Relaxed point defects in TiNbSbO6 (Cc)

Each is one defect in a periodic cell, named by the atoms that it adds and removes. Nearby atoms may have rearranged, and its site needn't be the most stable one. Unless it was free, the lattice is the bulk crystal's, which may come from another functional.

Ti in place of one O atom (Nb8O47Sb8Ti9, charge +4), loosely relaxed in r2SCAN:
72
Lattice="-8.0962 -2.433 -5.5504 -8.4651 -2.433 5.4961 -8.2807 7.2989 -0.0272" pbc="T T T"
O -11.766 0.22 -4.764
Nb -13.478 1.155 -4.563
Sb -16.444 3.291 -4.2
Ti -10.944 -1.315 -3.734
O -12.748 2.694 -3.557
O -9.325 -0.335 -3.251
O -14.278 0.17 -3.215
O -14.336 5.071 -3.242
O -10.453 -2.617 -2.406
O -7.027 0.38 -2.378
O -15.414 2.741 -2.413
O -11.854 -0.284 -2.09
O -11.947 4.743 -2.044
O -20.151 2.184 -1.867
O -10.415 2.534 -1.946
Nb -13.694 3.705 -1.892
Nb -13.642 -1.253 -1.849
Nb -5.295 1.264 -1.796
Sb -8.171 3.771 -1.614
Sb -8.252 -0.96 -1.481
Sb -16.53 1.364 -1.411
Ti -11.13 0.989 -1.002
Ti -11 6.426 -1.025
O -12.882 -2.744 -0.88
Ti -19.298 3.832 -0.948
O -4.548 -0.301 -0.831
O -12.697 2.263 -0.769
O -17.678 2.8 -0.575
Ti -11.165 3.759 -0.645
O -9.578 4.944 -0.619
O -17.675 -2.06 -0.521
O -14.195 -0.135 -0.467
O -9.379 0.417 -0.504
O -14.362 4.702 -0.459
O -6.054 2.205 -0.408
O -22.657 2.258 -0.415
O -15.397 -2.738 0.349
O -7.137 4.479 0.346
O -10.529 -2.194 0.359
O -7.136 -0.347 0.446
O -18.869 0.103 0.433
O -2.166 0.212 0.379
O -15.391 2.089 0.351
O -11.814 0.375 0.768
O -20.212 2.701 0.77
O -11.886 4.88 0.751
Nb -5.448 -1.261 0.949
Nb -13.69 -3.636 0.965
Nb -13.663 1.245 0.952
Sb -16.689 3.443 1.214
Sb -16.64 -1.429 1.26
Sb -8.349 1.018 1.333
Ti -19.457 1.212 1.68
Ti -11.125 -1.216 1.778
O -12.931 -2.092 1.878
O -4.667 0.26 1.897
O -12.961 2.742 1.987
O -17.728 1.993 2.143
O -9.487 4.294 2.19
O -9.461 -0.369 2.253
O -14.386 0.248 2.334
Ti -11.281 3.701 2.346
O -14.347 5.069 2.36
O -10.501 -2.552 3.071
O -15.589 2.871 3.113
O -7.277 0.396 3.16
O -10.64 2.207 3.207
O -11.995 -0.276 3.541
Nb -13.923 3.631 3.792
Sb -8.465 -0.999 4.073
Ti -11.263 1.205 4.611
O -13.088 2.124 4.673

Ti in place of one O atom (Nb8O47Sb8Ti9, charge +6), loosely relaxed in r2SCAN:
72
Lattice="-8.0962 -2.433 -5.5504 -8.4651 -2.433 5.4961 -8.2807 7.2989 -0.0272" pbc="T T T"
O -11.771 0.227 -4.777
Nb -13.486 1.157 -4.594
Sb -16.57 3.281 -4.354
Ti -10.95 -1.328 -3.753
O -12.717 2.709 -3.532
O -9.319 -0.316 -3.288
O -14.269 0.214 -3.206
O -14.233 5.093 -3.236
O -10.408 -2.582 -2.412
O -7.002 0.378 -2.381
O -15.47 2.72 -2.403
O -11.827 -0.291 -2.123
Nb -13.874 3.636 -2.042
O -11.803 4.646 -2.041
Nb -13.653 -1.217 -1.886
O -20.218 2.253 -1.856
Nb -5.323 1.251 -1.804
Sb -8.217 -1.061 -1.641
Sb -8.187 3.721 -1.575
Sb -16.725 1.263 -1.54
O -10.154 2.443 -1.265
Ti -10.981 6.452 -1.049
O -12.897 -2.712 -0.886
O -4.518 -0.315 -0.863
Ti -11.071 0.81 -0.907
Ti -19.297 3.864 -0.949
O -12.658 2.375 -0.756
O -17.743 2.728 -0.587
Ti -11.294 3.727 -0.617
O -9.578 4.971 -0.565
O -17.677 -2.029 -0.544
O -14.107 -0.113 -0.46
O -9.376 0.143 -0.515
O -14.21 4.637 -0.497
O -6.041 2.189 -0.388
O -22.686 2.292 -0.404
O -15.41 -2.673 0.348
O -7.147 4.483 0.327
O -10.555 -2.196 0.37
O -7.092 -0.424 0.41
O -2.126 0.205 0.36
O -15.373 2.124 0.429
O -18.848 0.051 0.51
O -20.234 2.763 0.697
O -11.755 0.42 0.776
O -11.823 4.902 0.799
Nb -13.737 -3.51 0.889
Nb -5.44 -1.281 0.934
Nb -13.737 1.281 0.951
Sb -16.733 -1.346 1.199
Sb -8.291 0.943 1.248
Sb -16.73 3.406 1.233
Ti -19.521 1.328 1.559
Ti -11.111 -1.202 1.796
O -12.914 -2.063 1.867
O -4.652 0.248 1.885
O -12.908 2.733 2.019
O -9.448 -0.351 2.247
O -17.785 1.938 2.18
O -9.5 4.267 2.163
O -14.363 0.268 2.348
O -14.361 5.041 2.332
Ti -11.362 3.758 2.399
O -10.462 -2.535 3.061
O -7.265 0.412 3.122
O -15.651 2.893 3.131
O -10.557 2.377 3.369
O -11.981 -0.244 3.529
Nb -13.996 3.647 3.8
Sb -8.48 -0.977 4.034
Ti -11.304 1.2 4.612
O -13.089 2.164 4.691

Ti in place of one O atom (Nb8O47Sb8Ti9, charge +3, atomic moments summing to 0.8 μB), loosely relaxed in r2SCAN:
72
Lattice="-8.0962 -2.433 -5.5504 -8.4651 -2.433 5.4961 -8.2807 7.2989 -0.0272" pbc="T T T"
O -11.769 0.221 -4.764
Nb -13.464 1.16 -4.556
Sb -16.425 3.31 -4.21
Ti -10.94 -1.321 -3.737
O -12.755 2.699 -3.557
O -9.332 -0.335 -3.252
O -14.286 0.167 -3.223
O -14.322 5.088 -3.224
O -10.458 -2.62 -2.404
O -7.044 0.394 -2.378
O -15.395 2.749 -2.415
O -11.867 -0.281 -2.088
O -10.438 2.534 -1.985
O -11.943 4.754 -2.014
O -20.163 2.208 -1.943
Nb -13.68 3.724 -1.868
Nb -13.65 -1.256 -1.848
Nb -5.296 1.277 -1.798
Sb -8.12 3.796 -1.58
Sb -8.238 -0.95 -1.457
Sb -16.501 1.377 -1.405
Ti -11.138 0.989 -1.005
Ti -19.299 3.802 -0.967
Ti -11.053 6.342 -0.989
O -12.888 -2.745 -0.88
O -4.592 -0.275 -0.84
O -12.703 2.256 -0.773
O -17.671 2.796 -0.575
Ti -11.136 3.709 -0.591
O -9.543 4.941 -0.587
O -17.687 -2.07 -0.52
O -14.211 -0.137 -0.476
O -9.387 0.427 -0.504
O -22.665 2.244 -0.412
O -6.063 2.235 -0.422
O -14.398 4.695 -0.443
O -15.384 2.086 0.34
O -7.125 4.485 0.343
O -15.408 -2.756 0.351
O -10.544 -2.219 0.357
O -7.141 -0.335 0.42
O -18.869 0.105 0.442
O -2.197 0.199 0.387
O -11.927 5.017 0.716
O -11.824 0.362 0.758
O -20.217 2.685 0.772
Nb -13.676 -3.65 0.963
Nb -5.422 -1.266 0.962
Nb -13.639 1.233 0.961
Sb -16.663 3.434 1.228
Sb -16.639 -1.436 1.265
Sb -8.351 1 1.339
Ti -19.437 1.196 1.715
Ti -11.114 -1.28 1.807
O -12.958 -2.084 1.869
O -4.686 0.277 1.903
O -12.97 2.751 1.954
O -9.46 -0.399 2.249
O -17.715 1.997 2.152
O -9.454 4.319 2.187
O -14.417 0.254 2.324
Ti -11.213 3.657 2.251
O -14.397 5.095 2.367
O -10.553 -2.58 3.093
O -15.549 2.871 3.107
O -7.289 0.387 3.17
O -10.623 2.19 3.198
O -12.005 -0.259 3.53
Nb -13.856 3.68 3.777
Sb -8.471 -1.011 4.091
Ti -11.266 1.22 4.603
O -13.076 2.133 4.671

Ti in place of one O atom (Nb8O47Sb8Ti9, charge +5, atomic moments summing to 0.9 μB), loosely relaxed in r2SCAN:
72
Lattice="-8.0962 -2.433 -5.5504 -8.4651 -2.433 5.4961 -8.2807 7.2989 -0.0272" pbc="T T T"
O -11.761 0.228 -4.767
Nb -13.481 1.156 -4.6
Sb -16.529 3.284 -4.278
Ti -10.956 -1.301 -3.77
O -12.689 2.703 -3.555
O -9.315 -0.318 -3.285
O -14.258 0.219 -3.205
O -14.286 5.114 -3.247
O -10.408 -2.573 -2.411
O -7.022 0.394 -2.384
O -15.433 2.752 -2.418
O -11.832 -0.293 -2.11
O -11.821 4.69 -2.084
Nb -13.735 3.686 -1.996
Nb -13.658 -1.226 -1.879
Nb -5.309 1.238 -1.801
O -20.178 2.217 -1.838
Sb -8.233 -1.047 -1.619
Sb -8.237 3.744 -1.564
Sb -16.583 1.364 -1.457
O -10.202 2.459 -1.321
Ti -19.298 3.871 -0.964
Ti -10.965 6.435 -1.038
O -12.891 -2.713 -0.901
O -4.52 -0.327 -0.858
Ti -11.111 0.835 -0.896
O -12.666 2.258 -0.737
O -17.714 2.783 -0.568
Ti -11.339 3.724 -0.599
O -9.606 4.962 -0.565
O -17.674 -2.03 -0.54
O -14.148 -0.118 -0.467
O -9.389 0.16 -0.496
O -14.217 4.643 -0.467
O -6.035 2.186 -0.388
O -22.671 2.281 -0.414
O -15.404 -2.661 0.333
O -7.149 4.477 0.349
O -10.551 -2.207 0.376
O -7.096 -0.403 0.42
O -18.859 0.098 0.422
O -2.138 0.224 0.357
O -15.424 2.089 0.392
O -20.232 2.765 0.692
O -11.779 0.387 0.81
O -11.832 4.906 0.816
Nb -13.748 -3.55 0.911
Nb -5.439 -1.268 0.934
Nb -13.721 1.285 0.947
Sb -16.706 -1.364 1.212
Sb -8.33 0.944 1.253
Sb -16.744 3.422 1.251
Ti -19.517 1.328 1.537
Ti -11.125 -1.224 1.802
O -12.917 -2.082 1.874
O -4.65 0.262 1.881
O -12.951 2.764 1.985
O -17.789 1.942 2.169
O -9.496 4.291 2.213
O -9.451 -0.371 2.254
O -14.338 0.254 2.342
Ti -11.323 3.752 2.4
O -14.351 5.067 2.352
O -10.446 -2.562 3.062
O -7.271 0.415 3.119
O -15.648 2.887 3.132
O -10.638 2.238 3.208
O -11.978 -0.293 3.549
Nb -13.988 3.636 3.78
Sb -8.477 -0.978 4.04
Ti -11.283 1.217 4.579
O -13.099 2.142 4.663

Ti in place of one O atom (Nb8O47Sb8Ti9, charge +7, atomic moments summing to 0.8 μB), loosely relaxed in r2SCAN:
72
Lattice="-8.0962 -2.433 -5.5504 -8.4651 -2.433 5.4961 -8.2807 7.2989 -0.0272" pbc="T T T"
O -11.825 0.192 -4.802
Nb -13.48 1.133 -4.623
Sb -16.597 3.327 -4.313
Ti -10.943 -1.352 -3.722
O -12.733 2.707 -3.564
O -9.325 -0.317 -3.283
O -14.264 0.194 -3.234
O -14.222 5.104 -3.227
O -10.39 -2.61 -2.412
O -7.004 0.375 -2.404
O -15.457 2.724 -2.438
O -11.811 -0.284 -2.112
Nb -13.857 3.647 -2.059
O -11.788 4.64 -2.042
Nb -13.649 -1.22 -1.89
Nb -5.341 1.269 -1.815
O -20.223 2.242 -1.846
Sb -8.209 -1.063 -1.64
Sb -16.689 1.266 -1.548
Sb -8.256 3.821 -1.484
O -10.011 2.528 -1.103
Ti -2.734 -0.808 -1.021
O -12.887 -2.718 -0.881
O -4.55 -0.283 -0.854
Ti -11.047 0.827 -0.907
Ti -19.289 3.855 -0.934
O -12.578 2.358 -0.8
O -17.736 2.698 -0.56
Ti -11.312 3.759 -0.577
O -9.598 5.05 -0.556
O -17.689 -2.045 -0.545
O -14.105 -0.11 -0.474
O -9.363 0.154 -0.524
O -6.159 2.254 -0.462
O -14.166 4.615 -0.487
O -22.684 2.258 -0.383
O -15.413 -2.685 0.34
O -7.26 4.447 0.289
O -10.534 -2.204 0.368
O -7.094 -0.428 0.41
O -2.134 0.222 0.363
O -15.34 2.136 0.376
O -18.875 0.026 0.516
O -11.751 0.407 0.749
O -20.222 2.763 0.705
O -11.814 4.935 0.809
Nb -13.735 -3.497 0.884
Nb -5.453 -1.284 0.947
Nb -13.722 1.266 0.947
Sb -16.733 -1.356 1.196
Sb -16.716 3.353 1.232
Sb -8.286 0.95 1.26
Ti -19.538 1.311 1.553
Ti -11.102 -1.207 1.787
O -12.925 -2.052 1.862
O -4.647 0.234 1.903
O -12.884 2.73 1.992
O -9.452 -0.349 2.247
O -17.753 1.863 2.225
O -9.508 4.292 2.175
O -14.4 0.268 2.319
O -14.388 5.024 2.335
Ti -11.349 3.752 2.41
O -10.476 -2.527 3.057
O -7.261 0.404 3.129
O -15.634 2.823 3.12
O -10.545 2.371 3.365
O -12.005 -0.23 3.511
Nb -13.979 3.656 3.803
Sb -8.482 -0.988 4.03
Ti -11.292 1.194 4.594
O -13.101 2.163 4.682

Ti in place of one Sb atom (Nb8O48Sb7Ti9, charge +1), loosely relaxed in r2SCAN:
72
Lattice="-8.0962 -2.433 -5.5504 -8.4651 -2.433 5.4961 -8.2807 7.2989 -0.0272" pbc="T T T"
O -11.742 0.233 -4.763
Nb -13.488 1.189 -4.615
Sb -16.457 3.41 -4.258
Ti -11.012 -1.324 -3.983
O -12.803 2.762 -3.682
O -17.589 2.068 -3.278
O -9.392 -0.57 -3.205
O -14.228 5.078 -3.198
O -14.086 0.223 -3.123
O -6.995 0.378 -2.423
O -10.469 2.292 -2.401
O -15.359 2.815 -2.382
O -10.463 -2.65 -2.322
O -20.105 2.131 -1.987
O -11.858 4.597 -1.966
Nb -13.671 -1.241 -1.821
O -11.66 -0.316 -1.761
Nb -5.425 1.177 -1.794
Nb -13.632 3.727 -1.836
Sb -16.54 1.436 -1.476
Sb -8.314 3.855 -1.486
Ti -10.06 -1.078 -1.307
Ti -11.077 6.105 -1.051
Ti -19.424 3.534 -0.977
O -12.896 -2.785 -0.889
Ti -11.092 1.569 -0.885
O -12.924 2.125 -0.909
O -4.588 -0.327 -0.843
O -9.385 5.262 -0.556
O -17.721 -2.076 -0.549
O -9.444 0.487 -0.476
O -17.692 2.803 -0.535
O -14.255 -0.246 -0.38
O -22.567 2.186 -0.431
O -6.074 2.194 -0.364
O -14.332 4.627 -0.388
O -10.516 -2.071 0.213
O -18.896 0.2 0.298
O -2.2 0.169 0.277
O -15.488 -2.868 0.418
O -15.447 2.049 0.375
O -10.509 2.781 0.358
O -7.164 4.458 0.431
O -7.1 -0.316 0.585
O -20.175 2.764 0.76
O -11.896 5.167 0.812
Nb -13.688 -3.651 0.945
Nb -5.468 -1.226 0.944
O -11.9 0.374 0.856
Nb -13.66 1.181 0.975
Sb -8.416 0.992 1.242
Sb -16.645 3.405 1.265
Sb -16.687 -1.595 1.495
Ti -19.434 1.116 1.705
O -12.992 -2.08 1.839
Ti -11.192 3.697 1.792
Ti -11.205 -1.19 1.947
O -13 2.804 1.862
O -4.645 0.317 1.951
O -9.47 -0.412 2.235
O -17.757 2.015 2.198
O -14.401 0.29 2.405
O -14.384 5.096 2.377
O -10.684 -2.654 3.045
O -10.662 2.26 3.099
O -15.561 2.811 3.141
O -7.268 0.394 3.296
O -11.994 -0.302 3.493
Nb -13.833 3.631 3.69
Sb -8.499 -1.004 4.124
Ti -11.219 1.291 4.471
O -13.094 2.075 4.607

Nb in place of one O atom (Nb9O47Sb8Ti8, charge +1), loosely relaxed in r2SCAN:
72
Lattice="-8.0962 -2.433 -5.5504 -8.4651 -2.433 5.4961 -8.2807 7.2989 -0.0272" pbc="T T T"
O -11.759 0.242 -4.73
Nb -13.441 1.175 -4.555
Sb -16.424 3.366 -4.169
Ti -10.948 -1.333 -3.713
O -12.798 2.766 -3.617
O -17.541 1.955 -3.287
O -9.301 -0.384 -3.25
O -14.27 0.214 -3.206
O -14.377 5.138 -3.219
O -10.459 -2.642 -2.402
O -7.043 0.389 -2.361
O -15.366 2.783 -2.392
O -10.566 2.453 -2.187
O -11.877 -0.308 -2.067
O -11.92 4.9 -2.137
O -20.151 2.195 -1.968
Nb -13.606 3.781 -1.879
Nb -13.625 -1.218 -1.842
Nb -5.282 1.284 -1.786
Sb -8.17 -1.011 -1.456
Sb -8.106 3.818 -1.451
Sb -16.487 1.418 -1.418
Ti -19.33 3.753 -0.989
Ti -11.041 6.331 -1.04
O -12.893 -2.746 -0.879
Ti -11.057 0.987 -0.933
O -4.598 -0.251 -0.821
O -12.798 2.169 -0.78
O -17.661 2.819 -0.555
Nb -11.218 3.585 -0.578
O -9.541 5.029 -0.558
O -17.684 -2.083 -0.517
O -9.323 0.377 -0.525
O -14.26 -0.151 -0.449
O -22.67 2.222 -0.398
O -6.083 2.268 -0.424
O -14.389 4.687 -0.442
O -15.392 -2.757 0.358
O -10.553 -2.232 0.356
O -7.141 -0.361 0.403
O -18.85 0.134 0.389
O -2.25 0.191 0.4
O -15.403 2.098 0.389
O -7.166 4.486 0.378
O -20.214 2.694 0.72
O -11.965 5.022 0.746
O -11.856 0.295 0.784
Nb -13.657 -3.672 0.966
Nb -5.429 -1.257 0.974
Nb -13.671 1.218 0.956
Sb -16.623 -1.464 1.287
Sb -8.38 1.047 1.288
Sb -16.676 3.436 1.271
Ti -19.41 1.18 1.706
Ti -11.115 -1.275 1.77
O -12.946 -2.106 1.895
O -4.695 0.284 1.896
O -12.979 2.713 1.978
Ti -11.165 3.583 2.147
O -9.46 -0.367 2.218
O -17.729 2.005 2.167
O -14.432 0.213 2.319
O -14.418 5.089 2.377
O -10.506 -2.54 3.104
O -7.279 0.407 3.166
O -10.57 2.153 3.181
O -15.546 2.847 3.153
O -12.014 -0.257 3.549
Nb -13.817 3.701 3.769
Sb -8.448 -0.982 4.048
Ti -11.242 1.239 4.588
O -13.071 2.128 4.673

Nb in place of one O atom (Nb9O47Sb8Ti8, charge +3, atomic moments summing to 1.6 μB), loosely relaxed in r2SCAN:
72
Lattice="-8.0962 -2.433 -5.5504 -8.4651 -2.433 5.4961 -8.2807 7.2989 -0.0272" pbc="T T T"
O -11.771 0.233 -4.749
Nb -13.474 1.17 -4.558
Sb -16.429 3.339 -4.191
Ti -10.936 -1.336 -3.748
O -12.781 2.749 -3.601
O -9.323 -0.35 -3.252
O -17.529 1.91 -3.325
O -14.273 0.201 -3.197
O -14.357 5.134 -3.232
O -10.454 -2.642 -2.421
O -7.028 0.384 -2.382
O -15.391 2.786 -2.402
O -11.879 -0.331 -2.091
O -11.894 4.86 -2.088
O -10.54 2.509 -2.048
O -20.17 2.203 -1.904
Nb -13.645 3.762 -1.896
Nb -13.648 -1.248 -1.831
Nb -5.292 1.274 -1.781
Sb -8.197 -0.989 -1.478
Sb -8.185 3.812 -1.531
Sb -16.467 1.4 -1.396
Ti -11.009 6.366 -1.05
Ti -11.069 0.924 -1.024
Ti -19.292 3.802 -0.966
O -12.88 -2.747 -0.885
O -4.567 -0.267 -0.835
O -12.833 2.124 -0.841
O -17.665 2.802 -0.56
O -9.601 4.974 -0.58
O -17.68 -2.081 -0.519
O -9.346 0.394 -0.535
Nb -11.364 3.58 -0.491
O -14.37 4.708 -0.452
O -14.244 -0.185 -0.434
O -22.639 2.23 -0.407
O -6.068 2.23 -0.405
O -15.39 -2.751 0.333
O -10.537 -2.196 0.345
O -7.138 -0.342 0.407
O -18.866 0.106 0.436
O -2.196 0.209 0.369
O -15.385 2.09 0.376
O -7.154 4.488 0.356
O -11.816 0.351 0.75
O -20.203 2.71 0.754
O -11.932 5.056 0.813
Nb -13.661 -3.642 0.961
Nb -5.429 -1.254 0.976
Nb -13.654 1.217 0.962
Sb -16.625 -1.447 1.266
Sb -8.33 1.013 1.324
Sb -16.667 3.439 1.254
Ti -19.433 1.2 1.7
Ti -11.113 -1.237 1.771
O -12.932 -2.085 1.876
O -4.691 0.283 1.892
O -12.921 2.748 1.916
O -9.455 -0.372 2.233
O -17.725 1.999 2.163
O -14.408 0.238 2.335
Ti -11.171 3.667 2.323
O -14.408 5.08 2.364
O -10.494 -2.542 3.078
O -7.278 0.393 3.136
O -15.564 2.851 3.128
O -10.594 2.187 3.23
O -12 -0.259 3.536
Nb -13.864 3.666 3.771
Sb -8.461 -1.002 4.065
Ti -11.261 1.202 4.618
O -13.082 2.121 4.656

Nb in place of one O atom (Nb9O47Sb8Ti8, charge +5), loosely relaxed in r2SCAN:
72
Lattice="-8.0962 -2.433 -5.5504 -8.4651 -2.433 5.4961 -8.2807 7.2989 -0.0272" pbc="T T T"
O -11.845 0.21 -4.78
Nb -13.521 1.141 -4.529
Sb -16.517 3.443 -4.215
Ti -10.953 -1.339 -3.719
Sb -9.01 1.6 -3.662
O -12.859 2.769 -3.682
O -17.595 1.969 -3.324
O -9.434 -0.292 -3.238
O -14.307 0.184 -3.167
O -14.589 4.959 -3.161
O -10.444 -2.632 -2.451
O -6.908 0.283 -2.497
O -10.489 2.19 -2.421
O -15.376 2.683 -2.393
O -12.068 4.775 -2.346
O -20.229 2.291 -2.078
O -11.861 -0.32 -1.95
Nb -13.536 -1.259 -1.9
Nb -13.741 3.608 -1.842
Nb -5.261 1.25 -1.691
Sb -8.189 -1.003 -1.542
Sb -16.604 1.308 -1.546
Sb -8.181 3.898 -1.301
Ti -19.209 3.662 -1.036
Ti -11.004 6.27 -0.95
Ti -11.055 1.169 -0.857
O -12.925 2.092 -0.893
O -4.607 -0.31 -0.792
O -13.34 -2.673 -0.563
O -9.359 0.387 -0.587
O -17.615 2.805 -0.649
O -14.398 -0.23 -0.473
O -6.17 2.312 -0.473
O -9.432 5.26 -0.526
O -14.383 4.585 -0.404
O -22.675 2.265 -0.342
O -16.346 -2.347 -0.059
O -10.68 -2.292 0.308
O -7.103 -0.362 0.3
O -2.241 0.25 0.338
O -18.738 -0.131 0.449
O -15.451 1.987 0.41
O -10.62 2.559 0.381
O -7.185 4.522 0.423
O -20.005 2.516 0.509
O -11.942 0.247 0.738
O -11.957 5.09 0.703
Nb -14.779 -1.713 0.863
Nb -5.398 -1.322 0.947
Nb -13.641 1.319 0.897
Nb -21.736 3.249 1.212
Sb -8.297 0.987 1.254
Sb -16.638 3.346 1.3
Ti -11.128 -1.312 1.745
Ti -19.543 1.287 1.84
Ti -11.153 3.583 1.753
O -12.982 -2.196 1.937
O -13.034 2.768 1.929
O -4.702 0.235 1.955
O -14.363 -0.021 2.115
O -17.806 1.927 2.14
O -9.471 -0.394 2.231
O -14.592 5.113 2.355
O -7.214 0.331 3.007
O -10.644 -2.6 3.091
O -10.722 2.312 3.207
O -15.542 2.797 3.151
O -12.037 -0.243 3.533
Nb -13.832 3.833 3.728
Sb -8.302 -1.139 3.82
Ti -11.493 1.365 4.497
O -13.114 2.198 4.652

Nb in place of one O atom (Nb9O47Sb8Ti8, charge +7), loosely relaxed in r2SCAN:
72
Lattice="-8.0962 -2.433 -5.5504 -8.4651 -2.433 5.4961 -8.2807 7.2989 -0.0272" pbc="T T T"
O -11.824 0.227 -4.79
Nb -13.546 1.139 -4.67
Sb -16.641 3.326 -4.359
Ti -10.962 -1.296 -3.713
O -12.783 2.775 -3.702
O -9.35 -0.254 -3.33
O -17.543 1.878 -3.297
O -14.255 0.289 -3.187
O -14.244 5.2 -3.228
O -10.415 -2.595 -2.456
O -6.997 0.392 -2.394
O -15.45 2.794 -2.369
Nb -13.812 3.683 -2.243
O -11.82 -0.331 -2.09
O -11.673 4.408 -2.086
Nb -13.673 -1.18 -1.915
O -20.2 2.185 -1.856
Nb -5.359 1.226 -1.835
Sb -8.242 -1.04 -1.712
Sb -8.238 3.809 -1.523
Sb -16.563 1.351 -1.434
Ti -2.68 -0.79 -0.956
O -12.688 2.109 -1.007
Ti -19.288 3.852 -0.966
O -12.903 -2.713 -0.924
O -4.53 -0.322 -0.89
Ti -11.144 0.78 -0.769
O -17.683 -2.041 -0.583
O -9.344 0.245 -0.635
O -17.733 2.749 -0.552
O -13.771 4.461 -0.47
O -9.628 5.046 -0.541
O -14.223 -0.145 -0.447
O -22.728 2.235 -0.365
O -6.111 2.19 -0.42
Nb -11.647 3.703 -0.295
O -10.314 2.449 0.011
O -15.431 -2.672 0.286
O -10.531 -2.2 0.331
O -7.117 -0.527 0.33
O -2.113 0.323 0.33
O -7.226 4.482 0.305
O -15.403 2.133 0.377
O -18.799 -0.045 0.606
O -20.248 2.788 0.661
Nb -13.75 -3.42 0.811
O -11.873 0.231 0.771
Nb -5.437 -1.248 0.931
Nb -13.755 1.253 0.889
O -11.732 5.213 0.909
Sb -16.846 -1.254 1.107
Sb -8.308 0.937 1.146
Sb -16.726 3.447 1.258
Ti -19.494 1.372 1.509
O -12.655 2.809 1.57
Ti -11.067 -1.284 1.833
O -12.94 -2.061 1.866
O -4.705 0.287 1.854
O -9.453 -0.346 2.187
O -17.786 1.978 2.155
O -14.351 5.008 2.308
O -14.29 0.347 2.378
Ti -11.186 3.65 2.493
O -10.448 -2.613 3.031
O -7.232 0.392 3.082
O -15.592 2.824 3.117
O -10.548 2.274 3.401
O -11.949 -0.311 3.54
Nb -13.97 3.714 3.813
Sb -8.449 -0.961 4.006
Ti -11.353 1.107 4.623
O -13.085 2.148 4.601

Nb in place of one O atom (Nb9O47Sb8Ti8, charge -1), loosely relaxed in r2SCAN:
72
Lattice="-8.0962 -2.433 -5.5504 -8.4651 -2.433 5.4961 -8.2807 7.2989 -0.0272" pbc="T T T"
O -11.753 0.265 -4.727
Nb -13.454 1.168 -4.579
Sb -16.447 3.394 -4.169
Ti -10.963 -1.312 -3.702
O -12.812 2.762 -3.629
O -17.555 1.988 -3.276
O -9.285 -0.387 -3.243
O -14.253 0.197 -3.222
O -14.324 5.108 -3.192
O -10.445 -2.647 -2.398
O -7.042 0.383 -2.357
O -15.352 2.778 -2.351
O -10.595 2.327 -2.273
O -11.934 4.905 -2.08
O -11.854 -0.327 -2.035
O -20.135 2.199 -1.973
Nb -13.637 -1.273 -1.888
Nb -13.552 3.718 -1.856
Nb -5.287 1.304 -1.79
Sb -16.54 1.427 -1.455
Sb -8.152 -1.029 -1.447
Sb -8.173 3.771 -1.382
Ti -11.085 0.989 -0.954
Ti -19.34 3.728 -1.015
Ti -11.056 6.357 -0.989
O -12.894 -2.76 -0.876
O -4.611 -0.229 -0.796
O -12.693 2.182 -0.738
Nb -10.997 3.651 -0.606
O -17.678 -2.053 -0.53
O -14.242 -0.13 -0.503
O -9.333 0.336 -0.546
O -17.678 2.81 -0.536
O -9.436 5.237 -0.486
O -22.649 2.209 -0.398
O -6.135 2.278 -0.431
O -14.281 4.621 -0.38
O -15.411 -2.778 0.377
O -10.562 -2.251 0.363
O -7.157 -0.371 0.381
O -18.843 0.157 0.358
O -2.232 0.274 0.402
O -15.441 2.067 0.412
O -7.174 4.494 0.417
O -11.893 5.076 0.72
O -11.861 0.272 0.789
O -20.22 2.686 0.757
Nb -5.43 -1.276 0.945
Nb -13.689 1.196 0.902
Nb -13.664 -3.69 0.966
Sb -8.473 1.084 1.218
Sb -16.632 -1.472 1.29
Sb -16.693 3.399 1.316
Ti -19.426 1.125 1.719
Ti -11.13 -1.296 1.762
O -12.959 -2.11 1.901
O -4.672 0.313 1.916
O -13.015 2.733 1.931
Ti -11.234 3.587 2.056
O -9.474 -0.357 2.208
O -17.759 1.993 2.217
O -14.381 0.22 2.329
O -14.42 5.132 2.402
O -10.513 -2.543 3.109
O -10.595 2.17 3.145
O -7.293 0.403 3.192
O -15.57 2.855 3.171
O -12.001 -0.271 3.567
Nb -13.845 3.692 3.725
Sb -8.485 -0.975 4.03
Ti -11.255 1.264 4.553
O -13.078 2.117 4.65
